Relaxed structures from a DFT study of a regular Si-Si bond near the interface of Si4O5N2 on Si(001)

They can include metastable forms and reference structures, such as a clean host or a free molecule. Learned potentials proposed many of the starting structures, and made any amorphous part.

A reaction's end (H9N23O54Si154), relaxed in r2SCAN:
240
Lattice="11.5491 0 0 0 11.5491 0 -0.5436 -0.5228 28.8671" pbc="T T T"
O 10.919 7.299 0.167
O 0.396 11.346 0.292
O 3.304 11.321 0.313
Si 10.301 11.416 0.493
Si 2.203 3.551 0.643
Si 9.304 3.842 0.573
O 5.148 6.019 0.583
Si 4.57 7.53 0.645
Si 4.946 11.247 0.619
Si 5.209 3.279 0.825
Si 9.471 7.446 1.005
Si 2.27 7.585 1.005
Si 1.846 11.347 1.111
Si 9.558 1.784 1.806
O 5.55 8.067 1.832
Si 5.47 5.234 2.031
Si 1.787 5.52 2.006
Si 9.546 9.579 1.954
Si 5.484 1.45 2.13
Si 1.834 1.823 2.222
Si 9.371 5.514 2.228
Si 5.528 9.658 2.281
Si 1.813 9.419 2.369
Si 7.579 1.715 3.257
Si 11.349 1.854 3.404
Si 7.381 5.604 3.412
Si 11.4 5.554 3.417
Si 7.609 9.649 3.383
Si 3.64 5.555 3.493
Si 11.333 9.452 3.505
Si 3.691 1.719 3.622
Si 3.681 9.561 3.733
Si 7.485 3.647 4.724
Si 7.486 7.607 4.697
Si 7.571 -0.07 4.812
Si 11.369 3.7 4.849
Si 11.346 7.493 4.801
Si 11.353 11.444 4.776
Si 3.687 3.683 4.904
Si 3.686 7.506 4.863
Si 3.63 11.444 5.045
Si 9.402 3.699 6.149
Si 9.395 7.525 6.122
Si 9.464 -0.112 6.184
Si 1.734 3.679 6.226
Si 5.63 3.67 6.205
Si 1.723 7.528 6.176
Si 5.626 7.55 6.174
Si 1.655 11.432 6.248
Si 5.645 11.423 6.216
Si 5.632 5.622 7.544
Si 9.402 5.625 7.53
Si 1.694 9.468 7.525
Si 5.601 9.473 7.541
Si 9.428 9.468 7.495
Si 1.707 1.781 7.605
Si 5.608 1.768 7.584
Si 9.435 1.793 7.554
Si 1.729 5.623 7.569
Si 3.662 1.754 8.914
Si 7.52 1.766 8.929
Si 11.34 1.781 8.943
Si 3.681 5.629 8.908
Si 7.517 5.627 8.941
Si 11.335 5.627 8.915
Si 3.633 9.488 8.861
Si 7.522 9.474 8.896
Si 11.338 9.474 8.887
Si 3.644 7.59 10.248
Si 3.644 -0.173 10.267
Si 7.507 -0.163 10.283
Si 11.346 -0.166 10.282
Si 3.664 3.677 10.258
Si 7.5 3.685 10.274
Si 11.339 3.693 10.286
Si 7.512 7.573 10.28
Si 11.351 7.58 10.263
Si 5.561 -0.169 11.631
Si 9.427 -0.163 11.649
Si 1.736 3.653 11.618
Si 5.576 3.693 11.632
Si 9.409 3.659 11.626
Si 1.724 7.551 11.64
Si 5.561 7.648 11.612
Si 9.445 7.6 11.629
Si 1.733 -0.183 11.65
Si 1.718 5.577 12.949
Si 9.43 5.623 12.874
Si 5.514 5.692 12.874
Si 1.717 1.737 13.023
Si 5.562 1.743 12.988
Si 9.405 1.744 13.024
Si 1.775 9.462 13.054
Si 5.627 9.53 13.09
Si 9.402 9.503 13.054
Si 7.474 5.846 14.101
Si -0.235 5.458 14.261
Si 3.633 5.666 14.308
Si -0.219 1.675 14.396
Si 7.464 1.712 14.377
Si 3.656 1.765 14.377
Si -0.194 9.438 14.357
Si 3.705 9.474 14.466
Si 7.541 9.557 14.536
Si 7.339 3.863 15.251
Si 11.251 7.409 15.516
Si 3.663 3.737 15.684
Si 7.285 7.545 15.73
Si -0.206 -0.243 15.806
Si 3.729 -0.113 15.806
Si 11.205 3.569 15.783
Si 3.725 7.512 15.804
Si 7.609 -0.042 16.043
Si 9.036 3.867 16.755
Si 5.642 4.392 16.758
Si 9.319 7.112 16.783
Si 1.622 7.258 16.794
Si 1.736 0.17 17.018
H 1.708 1.688 16.98
Si 1.703 3.939 16.975
H 1.579 5.619 17.074
Si 5.577 -0.063 17.312
Si 5.398 6.639 17.302
N 9.283 5.428 17.413
Si 9.665 -0.035 17.483
O 8.313 2.736 17.773
O 1.34 8.039 18.193
O 5.333 10.102 18.227
O 6.032 3.891 18.322
N 5.662 1.31 18.444
O 6.624 6.933 18.411
N 9.754 7.647 18.414
O 10.257 1.119 18.536
O 1.965 3.623 18.542
N 4.081 6.187 18.459
O 9.46 10.251 18.484
Si 6.915 2.562 18.601
Si 9.731 6.015 18.934
H 4.352 5.391 19.034
H 3.886 6.936 19.113
Si 1.836 -0.014 19.377
O 11.174 5.462 19.43
Si 9.385 8.944 19.436
N 3.551 -0.072 19.633
O 3.378 8.733 19.632
Si 4.423 9.98 19.587
Si 1.765 8.455 19.697
Si 4.552 1.335 19.805
Si 7.218 7.046 19.894
Si 10.852 1.339 20.048
N 1.035 1.499 19.987
O 7.422 2.305 20.108
Si 1.925 3.032 20.059
N 7.818 8.669 20.071
N 1.161 10.057 20.08
N 8.555 5.915 20.151
N 3.494 2.543 20.586
O 1.344 7.145 20.634
O 7.567 -0.3 20.842
Si 0.462 5.726 20.798
O 10.386 9.042 20.77
O 5.415 9.726 20.835
O 10.566 0.027 20.943
O 10.144 2.536 20.891
H 6.152 6.799 20.875
O 1.358 4.327 20.955
Si 7.022 9.747 21.105
Si -0.128 10.236 21.208
Si 7.061 1.189 21.251
N 5.379 1.175 21.356
Si 9.054 5.652 21.752
N 10.789 5.873 22.035
H 2.908 0.543 22.099
Si 3.894 1.626 22.09
Si 9.266 2.686 22.274
O 8.647 4.172 22.265
O 8.005 1.672 22.47
O 8.124 6.711 22.557
O 7.306 9.282 22.644
O 0.519 10.408 22.695
Si 7.242 7.814 23.33
O 5.656 7.411 23.369
O 10.209 2.435 23.553
O 3.965 2.06 23.66
Si 10.991 6.167 23.725
H 1.269 4.717 23.755
O 10.827 7.752 24.071
Si 1.015 10.908 24.184
H 7.094 4.379 24.333
N 0.886 5.465 24.32
O 3.24 8.086 24.334
O 2.529 -0.058 24.368
O 9.67 5.544 24.458
O 0.079 0.573 24.679
Si 4.719 7.504 24.687
Si 3.594 1.046 24.924
N 7.85 7.745 24.93
Si 10.491 1.679 24.951
N 0.892 9.492 25.132
N 7.128 4.949 25.167
Si 8.403 6.083 25.322
Si 10.919 8.762 25.345
O 4.926 0.273 25.424
O 4.613 6.019 25.371
O 9.801 9.923 25.423
Si 2.212 8.508 25.541
O 9.205 0.927 25.587
N 5.39 8.613 25.82
O 10.971 2.813 25.984
Si 1.367 5.556 25.977
Si 7.07 8.828 26.039
N 7.28 10.55 26.021
O 3.037 1.955 26.139
Si 5.748 5.139 26.164
O 1.823 7.087 26.221
Si 8.906 11.02 26.233
O 2.495 4.477 26.403
O 2.975 9.39 26.646
Si 5.942 -0.084 26.656
O 10.887 7.922 26.722
N 5.111 3.667 26.791
N 8.884 6.152 26.948
Si 3.416 3.289 27.018
N 0.021 5.266 27.018
Si 4.465 9.099 27.171
O 6.502 1.293 27.304
Si -0.387 3.628 27.358
O 6.304 6.03 27.414
Si 10.47 6.519 27.431
O 7.463 8.379 27.557
O 9.233 11.02 27.825
Si 6.094 2.75 27.926
Si 7.635 6.791 27.949
N 5.11 10.534 27.882
O 0.744 2.826 28.176
O 4.376 7.882 28.212
O 9.922 3.616 28.361
O 7.456 3.444 28.455
H 1.21 7.315 28.518
N 3.203 2.983 28.73

A reaction's end (H9N23O54Si154), relaxed in r2SCAN:
240
Lattice="11.5491 0 0 0 11.5491 0 -0.5436 -0.5228 28.8671" pbc="T T T"
O 10.912 7.295 0.161
O 3.305 11.324 0.32
O 0.397 11.351 0.295
Si 10.303 11.418 0.497
Si 9.298 3.844 0.566
O 5.152 6.025 0.587
Si 4.574 7.536 0.648
Si 4.948 11.254 0.621
Si 2.197 3.558 0.651
Si 5.197 3.284 0.822
Si 9.468 7.449 1.002
Si 2.274 7.587 1.01
Si 1.847 11.351 1.116
Si 9.562 1.789 1.807
O 5.558 8.073 1.832
Si 5.472 5.236 2.033
Si 1.793 5.525 2.018
Si 9.553 9.58 1.958
Si 5.487 1.458 2.131
Si 1.839 1.827 2.228
Si 9.378 5.516 2.225
Si 5.536 9.664 2.281
Si 1.819 9.422 2.373
Si 7.585 1.72 3.26
Si 11.354 1.858 3.408
Si 7.39 5.603 3.414
Si 11.403 5.558 3.424
Si 7.617 9.652 3.387
Si 3.65 5.559 3.501
Si 11.34 9.454 3.51
Si 3.698 1.723 3.626
Si 3.69 9.565 3.734
Si 7.497 3.648 4.732
Si 7.499 7.609 4.702
Si 7.584 -0.067 4.816
Si 11.356 7.497 4.809
Si 11.364 11.447 4.78
Si 3.7 3.685 4.911
Si 11.379 3.702 4.856
Si 3.699 7.512 4.87
Si 3.643 11.446 5.047
Si 9.407 7.531 6.134
Si 9.478 -0.107 6.19
Si 1.747 3.681 6.233
Si 5.644 3.67 6.213
Si 9.415 3.699 6.161
Si 1.736 7.532 6.183
Si 5.641 7.555 6.181
Si 1.669 11.434 6.25
Si 5.658 11.425 6.218
Si 5.649 5.625 7.55
Si 9.419 5.628 7.539
Si 1.71 9.474 7.532
Si 5.618 9.481 7.548
Si 9.445 9.477 7.508
Si 1.726 1.78 7.609
Si 5.627 1.765 7.592
Si 9.456 1.791 7.569
Si 1.746 5.627 7.575
Si 3.681 1.752 8.919
Si 7.538 1.758 8.943
Si 3.699 5.632 8.913
Si 7.534 5.629 8.948
Si 11.356 5.631 8.923
Si 3.65 9.495 8.868
Si 7.538 9.489 8.908
Si 11.359 9.484 8.901
Si 11.367 1.779 8.956
Si -0.171 -0.162 10.309
Si 3.662 -0.169 10.282
Si 7.526 -0.162 10.32
Si -0.172 3.695 10.292
Si 3.687 3.677 10.259
Si 7.524 3.681 10.276
Si -0.171 7.587 10.27
Si 3.662 7.596 10.252
Si 7.532 7.582 10.278
Si 9.44 3.645 11.617
Si 1.774 3.659 11.634
Si 5.599 3.684 11.63
Si 9.465 7.608 11.625
Si 5.584 7.659 11.61
Si 1.767 -0.172 11.687
Si 5.566 -0.162 11.663
Si 9.46 -0.157 11.68
Si 1.75 7.56 11.653
Si 9.486 5.617 12.838
Si 5.536 5.694 12.85
Si 5.563 1.757 13.019
Si 1.758 5.588 12.962
Si 1.75 1.756 13.058
Si 9.447 1.758 13.053
Si 1.805 9.462 13.081
Si 5.615 9.521 13.113
Si 9.454 9.494 13.075
Si 7.52 5.774 14.037
Si -0.211 5.445 14.248
Si 3.693 5.672 14.314
Si -0.18 1.71 14.438
Si 7.484 1.721 14.38
Si 3.674 1.814 14.443
Si -0.149 9.414 14.404
Si 3.714 9.453 14.532
Si 7.56 9.624 14.512
Si 7.34 3.857 15.281
Si -0.103 7.361 15.543
Si 7.54 7.547 15.584
Si -0.181 -0.236 15.807
Si 3.733 -0.104 15.82
Si -0.254 3.617 15.827
Si 3.612 3.808 15.759
Si 3.736 7.468 15.884
Si 7.624 -0.017 16.059
Si 9.078 3.856 16.743
Si 5.633 4.447 16.787
Si 9.497 7.082 16.769
Si 5.791 6.799 16.939
Si 1.746 0.164 17.034
H 1.73 1.661 17.043
Si 1.701 6.862 16.961
Si 1.699 4.37 17.079
Si 5.579 -0.043 17.311
N 9.29 5.425 17.41
Si 9.687 -0.039 17.476
O 8.311 2.754 17.775
O 1.364 7.847 18.243
O 5.359 10.114 18.219
O 6.054 3.952 18.342
N 5.651 1.345 18.431
N 9.769 7.631 18.413
O 10.242 1.115 18.539
O 1.885 3.625 18.532
O 6.311 6.986 18.497
O 9.492 10.232 18.46
Si 6.911 2.592 18.602
Si 9.701 6.004 18.944
Si 1.836 -0.061 19.373
Si 9.397 8.937 19.42
H 4.533 5.01 19.473
O 11.132 5.442 19.459
N 3.81 5.717 19.549
N 3.555 -0.097 19.623
O 3.407 8.683 19.589
Si 4.425 9.951 19.563
H 4.283 6.597 19.702
Si 1.797 8.372 19.7
Si 4.534 1.327 19.791
Si 7.16 7.075 19.879
Si 10.854 1.307 20.049
N 1.032 1.46 19.986
Si 1.893 3.017 20.03
N 7.808 8.678 20.013
O 7.406 2.322 20.111
N 8.488 5.923 20.124
N 1.178 9.988 20.067
H 3.319 5.515 20.411
N 3.471 2.531 20.566
O 1.335 7.112 20.706
O 7.553 -0.295 20.809
Si 0.434 5.702 20.821
O 10.374 9.012 20.768
O 5.414 9.705 20.82
O 10.576 -0.021 20.921
O 10.139 2.495 20.9
H 6.162 6.856 20.927
O 1.319 4.292 20.974
Si 7.02 9.749 21.072
Si 7.043 1.191 21.238
Si -0.112 10.19 21.191
N 5.362 1.172 21.344
Si 9.008 5.644 21.733
N 10.74 5.864 22.033
H 2.894 0.529 22.088
Si 3.872 1.618 22.074
O 8.614 4.156 22.225
Si 9.247 2.673 22.267
O 7.989 1.655 22.464
O 8.093 6.695 22.558
O 7.322 9.274 22.606
O 0.532 10.378 22.678
Si 7.228 7.82 23.32
O 5.638 7.435 23.364
O 3.943 2.056 23.645
O 10.174 2.454 23.563
Si 10.956 6.163 23.72
H 1.204 4.681 23.76
O 10.803 7.749 24.071
Si 1.006 10.899 24.166
H 7.075 4.381 24.337
N 0.859 5.461 24.306
O 3.226 8.099 24.332
O 2.516 -0.062 24.368
O 9.642 5.538 24.46
O 0.057 0.567 24.632
Si 4.706 7.519 24.686
Si 3.581 1.047 24.914
Si 10.486 1.679 24.943
N 7.833 7.753 24.922
N 0.876 9.493 25.128
N 7.106 4.956 25.167
Si 8.38 6.09 25.32
Si 10.904 8.761 25.342
O 4.916 0.279 25.416
O 4.598 6.034 25.369
O 9.787 9.923 25.425
Si 2.195 8.509 25.54
O 9.207 0.931 25.6
N 5.376 8.626 25.819
O 11 2.799 25.976
Si 1.346 5.553 25.962
Si 7.058 8.838 26.036
N 7.272 10.559 26.02
O 3.028 1.957 26.132
Si 5.729 5.15 26.164
O 1.805 7.082 26.206
Si 8.899 11.023 26.239
O 2.475 4.475 26.392
Si 5.932 -0.074 26.651
O 10.877 7.921 26.72
O 2.957 9.385 26.653
N 5.095 3.678 26.79
N 8.867 6.16 26.944
Si 3.401 3.292 27.013
N 0.004 5.263 27.009
Si 4.452 9.107 27.171
O 6.491 1.305 27.297
Si -0.395 3.624 27.35
O 6.29 6.041 27.413
Si 10.457 6.517 27.425
O 7.452 8.387 27.553
O 9.227 11.015 27.831
Si 6.079 2.759 27.924
Si 7.623 6.8 27.948
N 5.099 10.545 27.877
O 0.724 2.834 28.196
O 4.373 7.892 28.216
O 9.89 3.602 28.323
O 7.433 3.453 28.473
H 1.211 7.308 28.522
N 3.191 2.989 28.727

A reaction's end (H9N23O54Si154), relaxed in r2SCAN:
240
Lattice="11.5491 0 0 0 11.5491 0 -0.5436 -0.5228 28.8671" pbc="T T T"
O 10.915 7.291 0.154
O 0.398 11.348 0.29
O 3.306 11.321 0.313
Si 10.303 11.411 0.493
Si 2.2 3.554 0.649
Si 9.3 3.837 0.566
O 5.155 6.021 0.583
Si 4.576 7.531 0.644
Si 4.949 11.248 0.615
Si 5.202 3.28 0.821
Si 9.471 7.443 0.996
Si 2.275 7.585 1.004
Si 1.848 11.348 1.111
Si 9.562 1.783 1.804
O 5.56 8.07 1.827
Si 5.475 5.234 2.03
Si 1.793 5.523 2.01
Si 9.554 9.575 1.954
Si 5.488 1.452 2.127
Si 1.839 1.823 2.225
Si 9.378 5.512 2.222
Si 5.537 9.66 2.277
Si 1.819 9.419 2.368
Si 7.586 1.716 3.259
Si 11.354 1.855 3.404
Si 7.391 5.604 3.412
Si 11.405 5.556 3.417
Si 7.618 9.65 3.384
Si 3.649 5.557 3.493
Si 11.34 9.451 3.506
Si 3.699 1.72 3.623
Si 3.69 9.563 3.728
Si 7.497 3.648 4.727
Si 7.5 7.608 4.701
Si 7.585 -0.07 4.816
Si 11.379 3.702 4.849
Si 11.357 7.495 4.804
Si 11.363 11.444 4.776
Si 3.698 3.685 4.904
Si 3.699 7.509 4.861
Si 3.642 11.443 5.043
Si 9.412 7.53 6.132
Si 9.48 -0.109 6.192
Si 1.746 3.683 6.226
Si 5.641 3.674 6.205
Si 9.416 3.702 6.154
Si 1.738 7.531 6.177
Si 5.638 7.553 6.175
Si 1.668 11.432 6.245
Si 5.657 11.424 6.217
Si 5.647 5.626 7.545
Si 9.421 5.628 7.538
Si 1.71 9.471 7.526
Si 5.614 9.476 7.544
Si 9.452 9.474 7.511
Si 1.724 1.781 7.6
Si 5.623 1.771 7.582
Si 9.456 1.798 7.563
Si 1.747 5.628 7.571
Si 3.677 1.76 8.911
Si 7.534 1.771 8.93
Si 11.369 1.786 8.949
Si 3.698 5.633 8.912
Si 7.531 5.63 8.942
Si 11.359 5.632 8.922
Si 3.645 9.496 8.866
Si 7.536 9.48 8.897
Si 11.369 9.479 8.908
Si -0.168 -0.153 10.301
Si 3.66 -0.16 10.271
Si 7.519 -0.158 10.284
Si -0.164 3.698 10.292
Si 3.69 3.68 10.259
Si 7.521 3.688 10.275
Si -0.172 7.579 10.282
Si 3.656 7.597 10.252
Si 7.525 7.578 10.278
Si 9.444 -0.155 11.64
Si 5.572 -0.145 11.636
Si 9.447 3.643 11.605
Si 1.782 3.671 11.644
Si 5.596 3.689 11.635
Si 9.454 7.594 11.63
Si 5.574 7.656 11.609
Si 1.771 -0.141 11.683
Si 1.754 7.552 11.669
Si 9.476 5.601 12.848
Si 5.538 5.698 12.861
Si 9.428 1.743 13.016
Si 5.614 1.753 13.013
Si 1.783 5.581 13.005
Si 9.418 9.508 13.041
Si 1.78 1.783 13.084
Si 1.79 9.484 13.055
Si 5.618 9.543 13.08
Si 7.513 5.675 14.052
Si -0.211 5.438 14.254
Si -0.206 1.696 14.386
Si 7.516 1.803 14.398
Si 3.719 5.66 14.377
Si -0.182 9.456 14.351
Si 3.743 1.829 14.45
Si 3.707 9.505 14.478
Si 7.54 9.637 14.504
Si 6.998 3.864 15.375
Si -0.196 7.411 15.479
Si 7.525 7.517 15.505
Si -0.21 -0.225 15.797
Si 3.741 -0.086 15.816
Si 11.081 3.571 15.775
Si 3.786 3.786 15.844
Si 3.794 7.556 15.843
Si 7.616 0.015 16.041
Si 8.852 3.897 16.688
Si 9.438 7.099 16.756
Si 1.679 7.181 16.82
H 1.69 1.7 16.942
Si 1.629 3.778 16.923
Si 5.826 6.852 16.94
Si 1.733 0.167 17.011
H 1.61 5.604 17.066
Si 5.583 -0.014 17.313
N 9.248 5.438 17.373
Si 9.658 -0.035 17.477
Si 4.967 4.802 17.636
O 8.266 2.785 17.805
O 1.341 7.989 18.192
O 5.377 10.143 18.227
N 5.616 1.382 18.426
O 6.42 7.183 18.449
N 9.745 7.636 18.398
O 10.225 1.116 18.541
O 1.803 3.528 18.519
O 9.485 10.235 18.468
Si 6.881 2.618 18.639
O 6.035 3.991 18.605
N 3.852 5.515 18.789
Si 9.681 5.997 18.909
H 4.105 6.451 19.083
Si 1.836 -0.053 19.377
O 11.118 5.444 19.422
Si 9.405 8.936 19.428
N 3.553 -0.101 19.622
H 3.711 4.972 19.633
O 3.423 8.67 19.561
Si 4.438 9.952 19.56
Si 1.805 8.401 19.683
Si 4.523 1.332 19.792
Si 7.177 7.106 19.879
N 1.006 1.429 20.01
Si 1.852 2.978 20.047
Si 10.822 1.286 20.057
O 7.436 2.262 20.112
N 8.484 5.927 20.108
N 7.844 8.688 20.084
N 1.195 10.004 20.074
N 3.442 2.528 20.564
O 1.354 7.098 20.623
Si 0.429 5.702 20.776
O 10.419 8.985 20.751
O 5.417 9.702 20.823
O 7.552 -0.298 20.872
O 10.549 -0.048 20.921
O 10.131 2.477 20.917
O 1.308 4.29 20.936
H 6.129 6.837 20.869
Si 7.02 9.749 21.114
Si -0.105 10.185 21.193
N 5.35 1.189 21.344
Si 7.037 1.19 21.266
Si 9.012 5.652 21.713
N 10.751 5.872 22.008
H 2.885 0.528 22.09
Si 3.86 1.621 22.078
O 8.621 4.166 22.216
Si 9.234 2.677 22.279
O 7.964 1.679 22.498
O 8.093 6.705 22.536
O 7.289 9.275 22.651
O 0.538 10.378 22.677
Si 7.221 7.803 23.326
O 5.636 7.401 23.363
O 3.933 2.056 23.649
O 10.168 2.456 23.57
H 1.222 4.69 23.742
Si 10.961 6.16 23.701
O 10.807 7.746 24.055
Si 1.007 10.895 24.169
H 7.076 4.365 24.332
N 0.859 5.456 24.296
O 3.226 8.086 24.328
O 2.517 -0.068 24.369
O 9.644 5.537 24.44
O 0.056 0.563 24.629
Si 4.704 7.502 24.684
Si 3.581 1.041 24.918
Si 10.482 1.673 24.945
N 7.833 7.734 24.923
N 0.877 9.485 25.125
N 7.109 4.942 25.161
Si 8.386 6.074 25.315
Si 10.904 8.752 25.332
O 4.92 0.274 25.41
O 4.597 6.019 25.372
O 9.787 9.913 25.417
Si 2.196 8.5 25.535
O 9.205 0.92 25.596
N 5.377 8.614 25.813
O 10.994 2.788 25.981
Si 1.348 5.543 25.954
Si 7.058 8.824 26.032
N 7.272 10.547 26.016
O 3.029 1.945 26.139
Si 5.733 5.137 26.161
O 1.806 7.073 26.201
Si 8.899 11.011 26.235
O 2.477 4.464 26.382
Si 5.933 -0.084 26.646
O 2.959 9.376 26.647
O 10.876 7.909 26.706
N 5.098 3.665 26.786
N 8.872 6.144 26.939
Si 3.403 3.285 27.012
N 0.008 5.254 27.003
Si 4.453 9.098 27.165
O 6.493 1.293 27.295
Si -0.391 3.616 27.352
O 6.295 6.028 27.408
Si 10.46 6.507 27.418
O 7.455 8.374 27.548
O 9.228 11.003 27.826
Si 6.083 2.748 27.921
Si 7.628 6.787 27.943
N 5.099 10.536 27.871
O 0.732 2.827 28.191
O 4.376 7.883 28.21
O 9.902 3.601 28.333
O 7.441 3.441 28.461
H 1.213 7.308 28.515
N 3.196 2.987 28.727

A reaction's end (H9N23O54Si154), relaxed in r2SCAN:
240
Lattice="11.5491 0 0 0 11.5491 0 -0.5436 -0.5228 28.8671" pbc="T T T"
O 10.911 7.294 0.161
O 3.305 11.324 0.32
O 0.397 11.351 0.296
Si 10.303 11.417 0.497
Si 9.298 3.843 0.566
O 5.152 6.024 0.587
Si 4.574 7.535 0.648
Si 4.948 11.253 0.621
Si 2.197 3.558 0.651
Si 5.196 3.283 0.822
Si 9.467 7.448 1.002
Si 2.274 7.587 1.01
Si 1.847 11.351 1.116
Si 9.562 1.789 1.807
O 5.558 8.072 1.832
Si 5.472 5.236 2.033
Si 1.793 5.525 2.018
Si 9.553 9.58 1.958
Si 5.487 1.457 2.131
Si 1.839 1.826 2.229
Si 9.378 5.516 2.225
Si 5.536 9.663 2.281
Si 1.819 9.421 2.373
Si 7.585 1.719 3.26
Si 11.354 1.858 3.408
Si 7.39 5.603 3.415
Si 11.403 5.557 3.424
Si 7.617 9.651 3.387
Si 3.65 5.559 3.501
Si 11.34 9.453 3.51
Si 3.698 1.723 3.626
Si 3.69 9.565 3.734
Si 7.497 3.647 4.732
Si 7.498 7.608 4.702
Si 7.584 -0.067 4.816
Si 11.356 7.497 4.809
Si 11.363 11.446 4.78
Si 3.7 3.685 4.911
Si 11.379 3.701 4.856
Si 3.699 7.512 4.87
Si 3.643 11.446 5.047
Si 9.407 7.531 6.134
Si 9.478 -0.108 6.19
Si 1.747 3.681 6.233
Si 5.644 3.67 6.213
Si 9.415 3.698 6.161
Si 1.736 7.532 6.183
Si 5.641 7.554 6.181
Si 1.668 11.434 6.25
Si 5.658 11.425 6.218
Si 5.65 5.625 7.55
Si 9.419 5.628 7.539
Si 1.71 9.473 7.532
Si 5.618 9.48 7.549
Si 9.445 9.477 7.508
Si 1.726 1.779 7.61
Si 5.627 1.765 7.592
Si 9.456 1.791 7.569
Si 1.746 5.627 7.575
Si 3.681 1.752 8.919
Si 7.538 1.758 8.943
Si 3.699 5.632 8.913
Si 7.534 5.629 8.948
Si 11.356 5.631 8.923
Si 3.65 9.495 8.868
Si 7.538 9.489 8.908
Si 11.359 9.484 8.901
Si 11.367 1.779 8.956
Si -0.171 -0.162 10.309
Si 3.662 -0.169 10.282
Si 7.526 -0.162 10.32
Si -0.172 3.695 10.292
Si 3.687 3.677 10.259
Si 7.524 3.681 10.276
Si -0.171 7.587 10.27
Si 3.662 7.596 10.252
Si 7.532 7.582 10.278
Si 9.441 3.645 11.617
Si 1.774 3.66 11.634
Si 5.599 3.684 11.63
Si 9.465 7.608 11.625
Si 5.584 7.659 11.609
Si 1.767 -0.172 11.687
Si 5.566 -0.162 11.663
Si 9.46 -0.157 11.68
Si 1.75 7.561 11.653
Si 9.486 5.617 12.839
Si 5.537 5.694 12.85
Si 5.563 1.757 13.019
Si 1.758 5.588 12.962
Si 1.75 1.756 13.058
Si 9.447 1.759 13.053
Si 1.805 9.462 13.081
Si 5.616 9.522 13.113
Si 9.455 9.494 13.075
Si 7.52 5.774 14.037
Si -0.211 5.446 14.248
Si 3.693 5.672 14.314
Si -0.18 1.711 14.438
Si 7.484 1.721 14.379
Si 3.675 1.814 14.443
Si -0.149 9.414 14.404
Si 3.714 9.453 14.532
Si 7.56 9.624 14.512
Si 7.341 3.857 15.281
Si -0.103 7.361 15.543
Si 7.541 7.548 15.584
Si -0.18 -0.235 15.807
Si 3.733 -0.104 15.819
Si -0.253 3.618 15.827
Si 3.612 3.809 15.758
Si 3.736 7.468 15.884
Si 7.624 -0.017 16.059
Si 9.079 3.856 16.743
Si 5.633 4.447 16.786
Si 9.498 7.083 16.77
Si 5.792 6.799 16.939
Si 1.746 0.165 17.033
H 1.73 1.661 17.043
Si 1.702 6.863 16.962
Si 1.7 4.372 17.079
Si 5.579 -0.042 17.311
N 9.29 5.426 17.41
Si 9.687 -0.038 17.475
O 8.312 2.754 17.775
O 1.364 7.847 18.243
O 5.359 10.114 18.219
O 6.054 3.952 18.34
N 5.651 1.346 18.431
N 9.77 7.632 18.414
O 10.242 1.116 18.54
O 1.887 3.626 18.533
O 6.312 6.985 18.496
O 9.492 10.233 18.46
Si 6.911 2.593 18.602
Si 9.702 6.004 18.944
Si 1.836 -0.06 19.372
Si 9.397 8.937 19.42
H 4.537 5.018 19.468
O 11.132 5.443 19.46
N 3.81 5.721 19.546
N 3.555 -0.097 19.623
O 3.407 8.685 19.589
Si 4.425 9.952 19.564
H 4.279 6.601 19.709
Si 1.797 8.373 19.7
Si 4.534 1.327 19.791
Si 7.16 7.075 19.878
Si 10.854 1.308 20.049
N 1.032 1.461 19.986
Si 1.893 3.017 20.031
N 7.808 8.678 20.013
O 7.406 2.322 20.11
N 8.488 5.923 20.124
N 1.177 9.989 20.066
H 3.317 5.509 20.405
N 3.471 2.531 20.566
O 1.335 7.112 20.707
O 7.554 -0.295 20.81
Si 0.434 5.702 20.822
O 10.373 9.013 20.768
O 5.414 9.706 20.82
O 10.576 -0.02 20.921
O 10.139 2.496 20.9
H 6.162 6.854 20.927
O 1.32 4.293 20.975
Si 7.02 9.749 21.073
Si 7.044 1.191 21.238
Si -0.112 10.19 21.191
N 5.363 1.173 21.344
Si 9.008 5.645 21.733
N 10.74 5.864 22.033
H 2.895 0.529 22.088
Si 3.872 1.619 22.074
O 8.614 4.156 22.226
Si 9.247 2.674 22.267
O 7.989 1.655 22.464
O 8.093 6.696 22.558
O 7.322 9.274 22.606
O 0.532 10.378 22.678
Si 7.228 7.82 23.32
O 5.638 7.434 23.363
O 3.943 2.056 23.645
O 10.174 2.455 23.563
Si 10.955 6.163 23.72
H 1.202 4.68 23.761
O 10.803 7.749 24.071
Si 1.006 10.899 24.166
H 7.074 4.38 24.337
N 0.858 5.461 24.306
O 3.225 8.099 24.332
O 2.516 -0.062 24.368
O 9.641 5.538 24.459
O 0.058 0.567 24.631
Si 4.705 7.519 24.685
Si 3.581 1.047 24.914
Si 10.486 1.679 24.943
N 7.832 7.753 24.922
N 0.876 9.492 25.128
N 7.105 4.956 25.167
Si 8.38 6.089 25.32
Si 10.904 8.761 25.343
O 4.916 0.279 25.416
O 4.597 6.033 25.369
O 9.787 9.923 25.425
Si 2.195 8.509 25.54
O 9.207 0.931 25.6
N 5.376 8.626 25.819
O 11.001 2.799 25.976
Si 1.346 5.553 25.963
Si 7.057 8.837 26.035
N 7.271 10.559 26.02
O 3.028 1.956 26.133
Si 5.729 5.15 26.164
O 1.805 7.082 26.206
Si 8.899 11.023 26.239
O 2.475 4.474 26.392
Si 5.931 -0.074 26.651
O 10.877 7.921 26.72
O 2.957 9.384 26.652
N 5.095 3.677 26.79
N 8.867 6.16 26.944
Si 3.401 3.292 27.013
N 0.004 5.263 27.01
Si 4.452 9.107 27.171
O 6.491 1.304 27.298
Si -0.395 3.623 27.35
O 6.29 6.041 27.412
Si 10.456 6.517 27.425
O 7.452 8.387 27.553
O 9.227 11.015 27.831
Si 6.079 2.758 27.924
Si 7.622 6.8 27.948
N 5.099 10.545 27.877
O 0.723 2.834 28.197
O 4.373 7.892 28.216
O 9.89 3.601 28.323
O 7.432 3.453 28.473
H 1.21 7.308 28.522
N 3.19 2.989 28.727
